Relaxed structures from a DFT study of CH3CNHC adsorbed on Ru(10-15)

They can include metastable forms and reference structures, such as a clean host or a free molecule. Learned potentials proposed many of the starting structures, and made any amorphous part.

A slab (C3H4NRu80), relaxed in rev-vdW-DF2 with the first 40 atoms held:
88
Lattice="12.5651 0 0 -1.1695 10.7792 0 0 0 25" pbc="T T F"
Ru 6.883 0.747 6
Ru 6.591 3.442 6
Ru 6.299 6.136 6
Ru 6.006 8.831 6
Ru 0.308 0.034 6.134
Ru 0.016 2.728 6.134
Ru -0.276 5.423 6.134
Ru -0.569 8.118 6.134
Ru 4.544 1.856 6.803
Ru 4.252 4.551 6.803
Ru 3.96 7.246 6.803
Ru 3.667 9.941 6.803
Ru 10.535 1.143 6.937
Ru 10.242 3.838 6.937
Ru 9.95 6.533 6.937
Ru 9.657 9.227 6.937
Ru 2.498 0.271 7.607
Ru 2.205 2.966 7.607
Ru 1.913 5.661 7.607
Ru 1.621 8.355 7.607
Ru 8.196 2.252 7.741
Ru 7.903 4.947 7.741
Ru 7.611 7.642 7.741
Ru 7.318 10.337 7.741
Ru 0.159 1.381 8.411
Ru -0.134 4.075 8.411
Ru -0.426 6.77 8.411
Ru -0.718 9.465 8.411
Ru 6.149 0.667 8.544
Ru 5.857 3.362 8.544
Ru 5.564 6.057 8.544
Ru 5.272 8.752 8.544
Ru 10.385 2.49 9.214
Ru 10.092 5.185 9.214
Ru 9.8 7.88 9.214
Ru 9.508 10.574 9.214
Ru 3.81 1.777 9.348
Ru 3.518 4.471 9.348
Ru 3.225 7.166 9.348
Ru 2.933 9.861 9.348
Ru 8.347 0.912 10.001
Ru 8.056 3.597 10.004
Ru 7.764 6.294 10
Ru 7.467 8.988 10.015
Ru 1.774 0.192 10.12
Ru 1.478 2.886 10.116
Ru 1.189 5.583 10.122
Ru 0.869 8.274 10.102
Ru 5.998 2.01 10.796
Ru 5.706 4.714 10.795
Ru 5.413 7.412 10.796
Ru 5.121 10.09 10.801
Ru 11.969 1.303 10.931
Ru 11.675 3.992 10.932
Ru 11.39 6.691 10.927
Ru 11.095 9.379 10.926
Ru 3.94 0.436 11.646
Ru 3.356 5.808 11.648
Ru 3.086 8.514 11.649
Ru 9.633 2.408 11.738
Ru 3.634 3.12 11.659
Ru 9.328 5.095 11.742
Ru 8.732 10.497 11.745
Ru 9.012 7.794 11.766
Ru 1.574 1.53 12.33
Ru 1.285 4.232 12.33
Ru 0.961 6.856 12.413
Ru 0.652 9.68 12.411
Ru 7.566 0.816 12.474
Ru 7.265 3.517 12.461
Ru 6.985 6.214 12.473
Ru 6.709 8.906 12.468
Ru 11.897 2.655 13.079
Ru 11.582 5.347 13.075
Ru 11.172 8.027 13.081
Ru 10.989 10.736 13.072
Ru 5.334 1.935 13.23
Ru 5.036 4.644 13.229
Ru 4.766 7.241 13.299
C 1.937 8.398 13.316
Ru 4.448 10.114 13.303
N 2.538 8.48 14.559
C 3.937 8.591 14.662
H 1.948 8.472 15.4
C 4.453 8.642 16.081
H 5.545 8.74 16.093
H 4.186 7.723 16.633
H 4.027 9.503 16.627

A slab (C3H4NRu80), relaxed in rev-vdW-DF2 with the first 40 atoms held:
88
Lattice="12.5651 0 0 -1.1695 10.7792 0 0 0 25" pbc="T T F"
Ru 6.883 0.747 6
Ru 6.591 3.442 6
Ru 6.299 6.136 6
Ru 6.006 8.831 6
Ru 0.308 0.034 6.134
Ru 0.016 2.728 6.134
Ru -0.276 5.423 6.134
Ru -0.569 8.118 6.134
Ru 4.544 1.856 6.803
Ru 4.252 4.551 6.803
Ru 3.96 7.246 6.803
Ru 3.667 9.941 6.803
Ru 10.535 1.143 6.937
Ru 10.242 3.838 6.937
Ru 9.95 6.533 6.937
Ru 9.657 9.227 6.937
Ru 2.498 0.271 7.607
Ru 2.205 2.966 7.607
Ru 1.913 5.661 7.607
Ru 1.621 8.355 7.607
Ru 8.196 2.252 7.741
Ru 7.903 4.947 7.741
Ru 7.611 7.642 7.741
Ru 7.318 10.337 7.741
Ru 0.159 1.381 8.411
Ru -0.134 4.075 8.411
Ru -0.426 6.77 8.411
Ru -0.718 9.465 8.411
Ru 6.149 0.667 8.544
Ru 5.857 3.362 8.544
Ru 5.564 6.057 8.544
Ru 5.272 8.752 8.544
Ru 10.385 2.49 9.214
Ru 10.092 5.185 9.214
Ru 9.8 7.88 9.214
Ru 9.508 10.574 9.214
Ru 3.81 1.777 9.348
Ru 3.518 4.471 9.348
Ru 3.225 7.166 9.348
Ru 2.933 9.861 9.348
Ru 8.334 0.907 9.997
Ru 8.056 3.597 10.018
Ru 7.763 6.293 10.009
Ru 7.471 8.993 10.017
Ru 1.768 0.188 10.109
Ru 1.475 2.89 10.11
Ru 1.182 5.582 10.114
Ru 0.892 8.278 10.114
Ru 6.001 2.017 10.794
Ru 5.704 4.718 10.795
Ru 5.41 7.393 10.796
Ru 5.125 10.099 10.798
Ru 11.676 3.985 10.947
Ru 11.384 6.689 10.937
Ru 11.085 9.388 10.947
Ru 11.993 1.292 10.951
Ru 3.932 0.42 11.63
Ru 3.637 3.127 11.643
Ru 3.346 5.82 11.635
Ru 3.054 8.505 11.639
Ru 9.342 5.094 11.742
Ru 9.04 7.796 11.746
Ru 9.657 2.449 11.791
Ru 8.782 10.441 11.758
Ru 1.629 1.533 12.313
Ru 1.306 4.249 12.337
Ru 0.989 6.929 12.321
Ru 0.706 9.622 12.339
Ru 7.232 3.545 12.476
Ru 6.97 6.21 12.474
Ru 6.652 8.869 12.474
Ru 7.483 0.812 12.584
Ru 12 2.633 13.123
Ru 11.6 5.359 13.088
Ru 11.311 8.041 13.085
C 9.359 1.014 13.2
Ru 5.303 1.947 13.232
Ru 5.018 4.637 13.233
Ru 4.729 7.324 13.234
Ru 4.424 10.009 13.234
Ru 11.11 10.761 13.154
N 9.996 0.931 14.432
C 11.273 1.428 14.602
H 9.513 0.443 15.198
C 11.742 1.457 16.031
H 0.244 1.696 16.089
H 11.58 0.481 16.527
H 11.184 2.222 16.6

A slab (C3H4NRu80), relaxed in rev-vdW-DF2 with the first 40 atoms held:
88
Lattice="12.5651 0 0 -1.1695 10.7792 0 0 0 25" pbc="T T F"
Ru 6.883 0.747 6
Ru 6.591 3.442 6
Ru 6.299 6.136 6
Ru 6.006 8.831 6
Ru 0.308 0.034 6.134
Ru 0.016 2.728 6.134
Ru -0.276 5.423 6.134
Ru -0.569 8.118 6.134
Ru 4.544 1.856 6.803
Ru 4.252 4.551 6.803
Ru 3.96 7.246 6.803
Ru 3.667 9.941 6.803
Ru 10.535 1.143 6.937
Ru 10.242 3.838 6.937
Ru 9.95 6.533 6.937
Ru 9.657 9.227 6.937
Ru 2.498 0.271 7.607
Ru 2.205 2.966 7.607
Ru 1.913 5.661 7.607
Ru 1.621 8.355 7.607
Ru 8.196 2.252 7.741
Ru 7.903 4.947 7.741
Ru 7.611 7.642 7.741
Ru 7.318 10.337 7.741
Ru 0.159 1.381 8.411
Ru -0.134 4.075 8.411
Ru -0.426 6.77 8.411
Ru -0.718 9.465 8.411
Ru 6.149 0.667 8.544
Ru 5.857 3.362 8.544
Ru 5.564 6.057 8.544
Ru 5.272 8.752 8.544
Ru 10.385 2.49 9.214
Ru 10.092 5.185 9.214
Ru 9.8 7.88 9.214
Ru 9.508 10.574 9.214
Ru 3.81 1.777 9.348
Ru 3.518 4.471 9.348
Ru 3.225 7.166 9.348
Ru 2.933 9.861 9.348
Ru 8.349 0.903 10.004
Ru 8.056 3.6 10
Ru 7.759 6.293 10.014
Ru 7.47 8.996 10.001
Ru 1.771 0.191 10.116
Ru 1.482 2.889 10.122
Ru 1.161 5.579 10.102
Ru 0.897 8.276 10.121
Ru 5.998 2.019 10.796
Ru 5.706 4.718 10.796
Ru 5.413 7.396 10.8
Ru 5.121 10.095 10.796
Ru 11.967 1.297 10.932
Ru 11.682 3.997 10.927
Ru 11.387 6.684 10.927
Ru 11.092 9.387 10.931
Ru 3.649 3.114 11.648
Ru 3.378 5.819 11.65
Ru 3.062 8.521 11.646
Ru 3.926 0.425 11.659
Ru 9.62 2.4 11.742
Ru 9.025 7.802 11.745
Ru 8.755 10.493 11.738
Ru 9.304 5.1 11.765
Ru 1.577 1.538 12.33
Ru 0.697 9.615 12.33
Ru 1.254 4.161 12.412
Ru 0.944 6.985 12.411
Ru 7.558 0.822 12.461
Ru 7.276 3.519 12.474
Ru 7.001 6.211 12.468
Ru 6.689 8.901 12.474
Ru 11.874 2.652 13.075
Ru 11.465 5.332 13.08
Ru 11.282 8.042 13.072
Ru 11.019 10.739 13.078
Ru 5.329 1.949 13.229
Ru 4.457 10.019 13.23
Ru 5.059 4.548 13.3
C 2.229 5.699 13.317
Ru 4.74 7.421 13.302
N 2.83 5.778 14.559
C 4.228 5.903 14.663
H 2.242 5.747 15.401
C 4.743 5.97 16.081
H 5.835 6.071 16.093
H 4.48 5.055 16.642
H 4.313 6.834 16.619

A slab (C3H4NRu80), relaxed in rev-vdW-DF2 with the first 40 atoms held:
88
Lattice="12.5651 0 0 -1.1695 10.7792 0 0 0 25" pbc="T T F"
Ru 6.883 0.747 6
Ru 6.591 3.442 6
Ru 6.299 6.136 6
Ru 6.006 8.831 6
Ru 0.308 0.034 6.134
Ru 0.016 2.728 6.134
Ru -0.276 5.423 6.134
Ru -0.569 8.118 6.134
Ru 4.544 1.856 6.803
Ru 4.252 4.551 6.803
Ru 3.96 7.246 6.803
Ru 3.667 9.941 6.803
Ru 10.535 1.143 6.937
Ru 10.242 3.838 6.937
Ru 9.95 6.533 6.937
Ru 9.657 9.227 6.937
Ru 2.498 0.271 7.607
Ru 2.205 2.966 7.607
Ru 1.913 5.661 7.607
Ru 1.621 8.355 7.607
Ru 8.196 2.252 7.741
Ru 7.903 4.947 7.741
Ru 7.611 7.642 7.741
Ru 7.318 10.337 7.741
Ru 0.159 1.381 8.411
Ru -0.134 4.075 8.411
Ru -0.426 6.77 8.411
Ru -0.718 9.465 8.411
Ru 6.149 0.667 8.544
Ru 5.857 3.362 8.544
Ru 5.564 6.057 8.544
Ru 5.272 8.752 8.544
Ru 10.385 2.49 9.214
Ru 10.092 5.185 9.214
Ru 9.8 7.88 9.214
Ru 9.508 10.574 9.214
Ru 3.81 1.777 9.348
Ru 3.518 4.471 9.348
Ru 3.225 7.166 9.348
Ru 2.933 9.861 9.348
Ru 8.332 0.904 10.014
Ru 8.053 3.596 10.01
Ru 7.769 6.296 10.012
Ru 7.467 8.994 10.009
Ru 1.77 0.188 10.119
Ru 1.48 2.89 10.117
Ru 1.182 5.585 10.107
Ru 0.89 8.271 10.108
Ru 5.99 2.022 10.783
Ru 5.713 4.718 10.8
Ru 5.421 7.398 10.802
Ru 5.116 10.089 10.782
Ru 11.99 1.3 10.913
Ru 11.685 3.99 10.938
Ru 11.378 6.687 10.943
Ru 11.098 9.389 10.94
Ru 3.927 0.43 11.629
Ru 3.345 5.819 11.64
Ru 3.049 8.508 11.65
Ru 3.634 3.116 11.655
Ru 9.338 5.095 11.743
Ru 9.043 7.805 11.743
Ru 9.646 2.404 11.765
Ru 8.765 10.501 11.767
Ru 1.585 1.535 12.329
Ru 1.324 4.253 12.317
Ru 0.984 6.924 12.325
Ru 0.738 9.597 12.321
Ru 7.241 3.524 12.472
Ru 6.977 6.211 12.474
Ru 6.657 8.893 12.473
Ru 7.542 0.82 12.572
Ru 11.884 2.639 13.091
Ru 11.621 5.331 13.081
Ru 11.32 8.062 13.08
Ru 11.004 10.753 13.092
Ru 5.274 1.961 13.228
Ru 5.022 4.639 13.229
Ru 4.732 7.327 13.231
Ru 4.401 9.996 13.225
C 10.427 1.131 13.381
C 8.282 0.901 14.447
N 9.601 1.041 14.543
H 10.059 1.092 15.461
C 7.542 0.823 15.748
H 6.793 1.63 15.806
H 5.822 10.65 15.813
H 8.21 0.902 16.624

A slab (C3H4NRu80), relaxed in rev-vdW-DF2 with the first 40 atoms held:
88
Lattice="12.5651 0 0 -1.1695 10.7792 0 0 0 25" pbc="T T F"
Ru 6.883 0.747 6
Ru 6.591 3.442 6
Ru 6.299 6.136 6
Ru 6.006 8.831 6
Ru 0.308 0.034 6.134
Ru 0.016 2.728 6.134
Ru -0.276 5.423 6.134
Ru -0.569 8.118 6.134
Ru 4.544 1.856 6.803
Ru 4.252 4.551 6.803
Ru 3.96 7.246 6.803
Ru 3.667 9.941 6.803
Ru 10.535 1.143 6.937
Ru 10.242 3.838 6.937
Ru 9.95 6.533 6.937
Ru 9.657 9.227 6.937
Ru 2.498 0.271 7.607
Ru 2.205 2.966 7.607
Ru 1.913 5.661 7.607
Ru 1.621 8.355 7.607
Ru 8.196 2.252 7.741
Ru 7.903 4.947 7.741
Ru 7.611 7.642 7.741
Ru 7.318 10.337 7.741
Ru 0.159 1.381 8.411
Ru -0.134 4.075 8.411
Ru -0.426 6.77 8.411
Ru -0.718 9.465 8.411
Ru 6.149 0.667 8.544
Ru 5.857 3.362 8.544
Ru 5.564 6.057 8.544
Ru 5.272 8.752 8.544
Ru 10.385 2.49 9.214
Ru 10.092 5.185 9.214
Ru 9.8 7.88 9.214
Ru 9.508 10.574 9.214
Ru 3.81 1.777 9.348
Ru 3.518 4.471 9.348
Ru 3.225 7.166 9.348
Ru 2.933 9.861 9.348
Ru 8.343 0.905 10.012
Ru 8.051 3.6 10.011
Ru 7.754 6.287 10.014
Ru 7.461 8.996 10.014
Ru 1.765 0.19 10.114
Ru 1.479 2.886 10.113
Ru 1.181 5.583 10.115
Ru 0.884 8.275 10.121
Ru 6.004 2.016 10.8
Ru 5.695 4.702 10.778
Ru 5.433 7.408 10.811
Ru 5.11 10.104 10.776
Ru 11.969 1.301 10.937
Ru 11.674 3.992 10.938
Ru 11.372 6.696 10.955
Ru 11.081 9.373 10.955
Ru 3.928 0.424 11.65
Ru 3.344 5.808 11.636
Ru 3.046 8.518 11.643
Ru 9.624 2.407 11.74
Ru 3.638 3.124 11.652
Ru 9.355 5.073 11.73
Ru 8.762 10.526 11.732
Ru 9.04 7.795 11.774
Ru 1.581 1.53 12.324
Ru 1.279 4.233 12.324
Ru 1.002 6.906 12.335
Ru 0.705 9.637 12.333
Ru 7.555 0.81 12.467
Ru 7.261 3.527 12.468
Ru 6.98 6.228 12.582
Ru 6.693 8.895 12.58
Ru 11.893 2.654 13.086
Ru 11.606 5.331 13.095
Ru 11.307 8.043 13.15
Ru 11.016 10.757 13.095
Ru 5.326 1.942 13.231
Ru 5.031 4.64 13.23
Ru 4.679 7.325 13.235
Ru 4.444 10.022 13.228
C 8.094 7.697 13.527
N 8.799 7.777 14.718
C 10.144 7.923 14.744
H 8.273 7.723 15.6
C 10.752 7.987 16.118
H -0.725 8.119 16.07
H 10.545 7.055 16.674
H 10.329 8.831 16.691

A slab (C3H4NRu80), relaxed in rev-vdW-DF2 with the first 40 atoms held:
88
Lattice="12.5651 0 0 -1.1695 10.7792 0 0 0 25" pbc="T T F"
Ru 6.883 0.747 6
Ru 6.591 3.442 6
Ru 6.299 6.136 6
Ru 6.006 8.831 6
Ru 0.308 0.034 6.134
Ru 0.016 2.728 6.134
Ru -0.276 5.423 6.134
Ru -0.569 8.118 6.134
Ru 4.544 1.856 6.803
Ru 4.252 4.551 6.803
Ru 3.96 7.246 6.803
Ru 3.667 9.941 6.803
Ru 10.535 1.143 6.937
Ru 10.242 3.838 6.937
Ru 9.95 6.533 6.937
Ru 9.657 9.227 6.937
Ru 2.498 0.271 7.607
Ru 2.205 2.966 7.607
Ru 1.913 5.661 7.607
Ru 1.621 8.355 7.607
Ru 8.196 2.252 7.741
Ru 7.903 4.947 7.741
Ru 7.611 7.642 7.741
Ru 7.318 10.337 7.741
Ru 0.159 1.381 8.411
Ru -0.134 4.075 8.411
Ru -0.426 6.77 8.411
Ru -0.718 9.465 8.411
Ru 6.149 0.667 8.544
Ru 5.857 3.362 8.544
Ru 5.564 6.057 8.544
Ru 5.272 8.752 8.544
Ru 10.385 2.49 9.214
Ru 10.092 5.185 9.214
Ru 9.8 7.88 9.214
Ru 9.508 10.574 9.214
Ru 3.81 1.777 9.348
Ru 3.518 4.471 9.348
Ru 3.225 7.166 9.348
Ru 2.933 9.861 9.348
Ru 8.35 0.903 10.017
Ru 8.055 3.604 10.008
Ru 7.763 6.3 10.018
Ru 7.456 8.987 9.998
Ru 1.767 0.195 10.107
Ru 1.475 2.884 10.114
Ru 1.184 5.58 10.114
Ru 0.891 8.272 10.112
Ru 5.995 2.026 10.794
Ru 5.702 4.701 10.799
Ru 5.421 7.403 10.794
Ru 5.124 10.098 10.797
Ru 11.965 1.291 10.946
Ru 11.676 3.993 10.938
Ru 11.381 6.696 10.948
Ru 11.114 9.394 10.952
Ru 3.931 0.438 11.636
Ru 3.641 3.124 11.635
Ru 3.345 5.807 11.64
Ru 3.051 8.508 11.635
Ru 9.623 2.409 11.748
Ru 9.34 5.113 11.741
Ru 9.081 7.763 11.792
Ru 8.77 10.549 11.758
Ru 1.583 1.527 12.339
Ru 1.282 4.224 12.321
Ru 1.019 6.904 12.337
Ru 0.751 9.633 12.312
Ru 7.521 0.85 12.473
Ru 7.263 3.516 12.474
Ru 6.947 6.175 12.477
Ru 6.604 8.899 12.586
Ru 11.893 2.656 13.084
Ru 11.603 5.338 13.089
Ru 11.412 8.086 13.122
Ru 5.312 1.947 13.233
Ru 5.022 4.631 13.236
Ru 4.717 7.321 13.231
C 8.482 9.101 13.199
Ru 4.419 10.037 13.232
Ru 11.111 10.736 13.156
N 9.085 9.32 14.43
C 10.44 9.107 14.6
H 8.511 9.695 15.196
C 10.904 9.177 16.029
H -0.567 9.158 16.088
H 10.55 10.102 16.522
H 10.51 8.318 16.601
